Relaxed surfaces of Li2ZnPtTi2O8 (P212121)

Miller indices refer to the conventional cell with roughly a = 8.4 Å, b = 8.4 Å, c = 8.4 Å. A slab's termination, or an adsorbate's site, needn't be the most stable one. Unless it was free, the lattice is the bulk crystal's, which may come from another functional.

A (010) slab with H2O added as an adsorbate (2 H, 8 Li, 33 O, 4 Pt, 8 Ti and 4 Zn atoms), relaxed in r2SCAN with the first 29 atoms held:
59
Lattice="8.3845 0 0 0 8.4121 0 0 0 22.9871" pbc="T T F"
Li 2.794 6.802 6.55
O 4.822 7.047 6.835
O 1.221 3.071 6.94
O 4.92 3.488 6.863
O 3.104 1.238 7.061
O 7.107 5.38 7.131
Li 7.411 7.294 7.053
O 7.492 0.951 7.234
Pt 1.122 1.117 7.207
O 3.017 5.106 7.22
Ti 3.193 3.166 7.333
Ti 5.326 5.331 7.264
O 1.117 7.499 7.305
Zn 8.346 4.178 7.971
Zn 4.23 8.37 8.096
Ti 7.19 1.032 9.019
O 0.944 0.901 9.129
O 5.12 5.237 9.119
O 7.333 2.969 9.226
O 3.23 3.231 9.155
O 1.078 5.347 9.24
Pt 3.118 5.263 9.234
Ti 0.886 7.224 9.172
O 7.469 7.486 9.214
O 5.342 1.004 9.294
Li 5.28 3.248 9.252
O 3.033 7.282 9.348
Li 6.284 6.308 10.221
Li 2.091 2.104 10.266
O 7.225 1.129 11.147
O 5.274 3.036 11.245
Li 1.084 5.177 11.23
O 1.167 7.401 11.195
O 3.276 0.915 11.273
Ti 5.087 1.137 11.313
Pt 7.308 3.148 11.251
O 7.415 5.179 11.315
O 3.145 5.44 11.263
O 0.929 3.187 11.364
O 5.162 7.5 11.38
Ti 3.024 7.369 11.471
Zn 0.033 0.023 12.386
Zn 4.162 4.202 12.479
Ti 7.365 5.268 13.132
O 5.263 0.937 13.209
Ti 1.106 3.096 13.217
O 7.208 3.312 13.268
Pt 5.245 7.33 13.341
O 3.234 7.488 13.292
Li 3.166 1.158 13.36
O 2.889 3.063 13.366
O 7.256 7.178 13.407
O 0.631 1.364 13.636
O 0.702 4.948 13.622
O 5.387 5.319 13.551
Li 6.97 1.602 13.906
H 5.099 6.034 15.276
O 5.025 7.008 15.434
H 4.069 7.161 15.517

A (010) slab with H2O added as an adsorbate (2 H, 8 Li, 33 O, 4 Pt, 8 Ti and 4 Zn atoms), relaxed in r2SCAN with the first 29 atoms held:
59
Lattice="8.3845 0 0 0 8.4121 0 0 0 22.9871" pbc="T T F"
Li 2.794 6.802 6.55
O 4.822 7.047 6.835
O 1.221 3.071 6.94
O 4.92 3.488 6.863
O 3.104 1.238 7.061
O 7.107 5.38 7.131
Li 7.411 7.294 7.053
O 7.492 0.951 7.234
Pt 1.122 1.117 7.207
O 3.017 5.106 7.22
Ti 3.193 3.166 7.333
Ti 5.326 5.331 7.264
O 1.117 7.499 7.305
Zn 8.346 4.178 7.971
Zn 4.23 8.37 8.096
Ti 7.19 1.032 9.019
O 0.944 0.901 9.129
O 5.12 5.237 9.119
O 7.333 2.969 9.226
O 3.23 3.231 9.155
O 1.078 5.347 9.24
Pt 3.118 5.263 9.234
Ti 0.886 7.224 9.172
O 7.469 7.486 9.214
O 5.342 1.004 9.294
Li 5.28 3.248 9.252
O 3.033 7.282 9.348
Li 6.284 6.308 10.221
Li 2.091 2.104 10.266
O 3.262 0.923 11.245
O 7.229 1.129 11.152
Li 1.094 5.178 11.229
O 1.136 7.42 11.197
Ti 5.061 1.181 11.32
O 5.302 3.059 11.26
Pt 7.337 3.139 11.26
O 7.438 5.175 11.331
O 3.14 5.452 11.251
O 0.958 3.184 11.354
O 5.142 7.515 11.363
Ti 2.975 7.392 11.458
Zn 0.006 0.096 12.434
Zn 4.194 4.286 12.468
Ti 7.429 5.244 13.148
O 5.219 0.904 13.179
Ti 1.212 3.099 13.194
O 3.314 7.426 13.239
O 2.983 3.095 13.337
O 7.309 3.257 13.283
Pt 5.323 7.292 13.284
Li 3.045 1.094 13.407
O 7.315 7.165 13.426
O 5.46 5.333 13.547
O 0.981 1.297 13.594
O 0.774 4.943 13.593
Li 6.358 1.953 14.225
H 8.345 1.144 14.878
O 7.55 1.163 15.487
H 7.473 0.264 15.815

A (010) slab with NH3 added as an adsorbate (3 H, 8 Li, 1 N, 32 O, 4 Pt, 8 Ti and 4 Zn atoms), relaxed in r2SCAN with the first 29 atoms held:
60
Lattice="8.3845 0 0 0 8.4121 0 0 0 22.9871" pbc="T T F"
Li 2.794 6.802 6.55
O 4.822 7.047 6.835
O 1.221 3.071 6.94
O 4.92 3.488 6.863
O 3.104 1.238 7.061
O 7.107 5.38 7.131
Li 7.411 7.294 7.053
O 7.492 0.951 7.234
Pt 1.122 1.117 7.207
O 3.017 5.106 7.22
Ti 3.193 3.166 7.333
Ti 5.326 5.331 7.264
O 1.117 7.499 7.305
Zn 8.346 4.178 7.971
Zn 4.23 8.37 8.096
Ti 7.19 1.032 9.019
O 0.944 0.901 9.129
O 5.12 5.237 9.119
O 7.333 2.969 9.226
O 3.23 3.231 9.155
O 1.078 5.347 9.24
Pt 3.118 5.263 9.234
Ti 0.886 7.224 9.172
O 7.469 7.486 9.214
O 5.342 1.004 9.294
Li 5.28 3.248 9.252
O 3.033 7.282 9.348
Li 6.284 6.308 10.221
Li 2.091 2.104 10.266
O 7.226 1.13 11.156
O 5.275 3.023 11.244
Pt 7.306 3.151 11.248
Li 1.085 5.179 11.215
O 1.172 7.397 11.194
O 3.274 0.918 11.276
Ti 5.082 1.114 11.309
O 7.425 5.185 11.309
O 3.139 5.428 11.265
O 0.929 3.195 11.373
O 5.14 7.489 11.382
Ti 3.042 7.354 11.477
Zn 0.056 0.021 12.386
Zn 4.17 4.197 12.477
Ti 7.352 5.274 13.124
O 5.259 0.949 13.224
Ti 1.104 3.109 13.226
Li 3.168 1.162 13.331
O 7.198 3.326 13.26
O 3.239 7.496 13.291
O 2.887 3.068 13.377
O 7.272 7.192 13.444
Pt 5.254 7.341 13.373
O 5.401 5.323 13.524
O 0.616 1.374 13.649
O 0.683 4.939 13.669
Li 6.977 1.612 13.814
N 5.216 7.176 15.426
H 5.098 6.171 15.555
H 4.426 7.668 15.829
H 6.086 7.476 15.852

A (010) slab (8 Li, 32 O, 4 Pt, 8 Ti and 4 Zn atoms), relaxed in HSE06+D4 with the first 29 atoms held:
56
Lattice="8.3845 0 0 0 8.4121 0 0 0 22.9871" pbc="T T F"
Li 2.794 6.802 6.55
O 4.822 7.047 6.835
O 1.221 3.071 6.94
O 4.92 3.488 6.863
O 3.104 1.238 7.061
O 7.107 5.38 7.131
Li 7.411 7.294 7.053
O 7.492 0.951 7.234
Pt 1.122 1.117 7.207
O 3.017 5.106 7.22
Ti 3.193 3.166 7.333
Ti 5.326 5.331 7.264
O 1.117 7.499 7.305
Zn 8.346 4.178 7.971
Zn 4.23 8.37 8.096
Ti 7.19 1.032 9.019
O 0.944 0.901 9.129
O 5.12 5.237 9.119
O 7.333 2.969 9.226
O 3.23 3.231 9.155
O 1.078 5.347 9.24
Pt 3.118 5.263 9.234
Ti 0.886 7.224 9.172
O 7.469 7.486 9.214
O 5.342 1.004 9.294
Li 5.28 3.248 9.252
O 3.033 7.282 9.348
Li 6.284 6.308 10.221
Li 2.091 2.104 10.266
O 7.21 1.14 11.113
O 3.291 0.916 11.243
O 5.277 3.043 11.224
Pt 7.301 3.144 11.226
Li 1.081 5.133 11.199
O 3.128 5.451 11.24
O 1.163 7.419 11.166
Ti 5.079 1.179 11.282
O 0.904 3.164 11.349
O 7.419 5.158 11.307
O 5.13 7.502 11.336
Ti 3 7.379 11.439
Zn 0.031 0.039 12.366
Zn 4.144 4.227 12.484
O 5.313 0.901 13.143
Ti 7.379 5.235 13.116
Ti 1.119 3.075 13.193
O 7.194 3.313 13.222
Pt 5.312 7.3 13.238
O 3.312 7.472 13.209
O 2.889 3.017 13.312
Li 3.259 1.13 13.383
O 7.278 7.155 13.363
O 5.417 5.354 13.483
O 0.592 1.382 13.622
O 0.707 4.905 13.592
Li 6.967 1.633 13.883

A (010) slab with H2O added as an adsorbate (2 H, 8 Li, 33 O, 4 Pt, 8 Ti and 4 Zn atoms), relaxed in HSE06+D4 with the first 29 atoms held:
59
Lattice="8.3845 0 0 0 8.4121 0 0 0 22.9871" pbc="T T F"
Li 2.794 6.802 6.55
O 4.822 7.047 6.835
O 1.221 3.071 6.94
O 4.92 3.488 6.863
O 3.104 1.238 7.061
O 7.107 5.38 7.131
Li 7.411 7.294 7.053
O 7.492 0.951 7.234
Pt 1.122 1.117 7.207
O 3.017 5.106 7.22
Ti 3.193 3.166 7.333
Ti 5.326 5.331 7.264
O 1.117 7.499 7.305
Zn 8.346 4.178 7.971
Zn 4.23 8.37 8.096
Ti 7.19 1.032 9.019
O 0.944 0.901 9.129
O 5.12 5.237 9.119
O 7.333 2.969 9.226
O 3.23 3.231 9.155
O 1.078 5.347 9.24
Pt 3.118 5.263 9.234
Ti 0.886 7.224 9.172
O 7.469 7.486 9.214
O 5.342 1.004 9.294
Li 5.28 3.248 9.252
O 3.033 7.282 9.348
Li 6.284 6.308 10.221
Li 2.091 2.104 10.266
O 7.209 1.138 11.119
O 3.289 0.912 11.245
O 5.281 3.014 11.223
Pt 7.298 3.141 11.226
Li 1.079 5.146 11.195
O 3.135 5.447 11.241
O 1.18 7.415 11.162
Ti 5.086 1.125 11.278
O 0.905 3.177 11.349
O 7.408 5.156 11.296
Ti 3.027 7.37 11.438
O 5.148 7.501 11.351
Zn 0.026 0.019 12.359
Zn 4.153 4.192 12.447
Ti 7.359 5.256 13.099
O 5.268 0.921 13.169
Ti 1.095 3.086 13.19
O 7.193 3.316 13.223
O 3.252 7.493 13.242
Li 3.216 1.169 13.313
O 2.868 3.047 13.332
O 7.241 7.156 13.341
Pt 5.248 7.33 13.296
O 5.388 5.332 13.498
O 0.593 1.38 13.605
O 0.682 4.927 13.594
Li 6.943 1.622 13.845
H 5.12 6.032 15.208
O 5.061 7.004 15.37
H 4.116 7.169 15.505

A (010) slab with NH3 added as an adsorbate (3 H, 8 Li, 1 N, 32 O, 4 Pt, 8 Ti and 4 Zn atoms), relaxed in HSE06+D4 with the first 29 atoms held:
60
Lattice="8.3845 0 0 0 8.4121 0 0 0 22.9871" pbc="T T F"
Li 2.794 6.802 6.55
O 4.822 7.047 6.835
O 1.221 3.071 6.94
O 4.92 3.488 6.863
O 3.104 1.238 7.061
O 7.107 5.38 7.131
Li 7.411 7.294 7.053
O 7.492 0.951 7.234
Pt 1.122 1.117 7.207
O 3.017 5.106 7.22
Ti 3.193 3.166 7.333
Ti 5.326 5.331 7.264
O 1.117 7.499 7.305
Zn 8.346 4.178 7.971
Zn 4.23 8.37 8.096
Ti 7.19 1.032 9.019
O 0.944 0.901 9.129
O 5.12 5.237 9.119
O 7.333 2.969 9.226
O 3.23 3.231 9.155
O 1.078 5.347 9.24
Pt 3.118 5.263 9.234
Ti 0.886 7.224 9.172
O 7.469 7.486 9.214
O 5.342 1.004 9.294
Li 5.28 3.248 9.252
O 3.033 7.282 9.348
Li 6.284 6.308 10.221
Li 2.091 2.104 10.266
O 7.213 1.139 11.127
O 5.281 3.006 11.221
Pt 7.296 3.144 11.223
Li 1.082 5.151 11.184
O 3.128 5.436 11.243
O 1.185 7.409 11.165
O 3.288 0.914 11.25
Ti 5.082 1.108 11.276
O 7.418 5.161 11.288
O 5.126 7.488 11.349
O 0.904 3.182 11.358
Ti 3.047 7.357 11.447
Zn 0.05 0.02 12.358
Zn 4.161 4.191 12.447
Ti 7.347 5.259 13.089
O 5.271 0.933 13.181
Ti 1.092 3.098 13.198
O 7.181 3.33 13.216
O 3.261 7.502 13.246
Li 3.216 1.167 13.289
O 2.865 3.05 13.339
Pt 5.263 7.341 13.323
O 7.262 7.17 13.379
O 5.404 5.34 13.47
O 0.575 1.39 13.624
O 0.664 4.916 13.638
Li 6.96 1.634 13.769
N 5.266 7.197 15.363
H 5.086 6.206 15.515
H 6.174 7.438 15.744
H 4.535 7.751 15.793
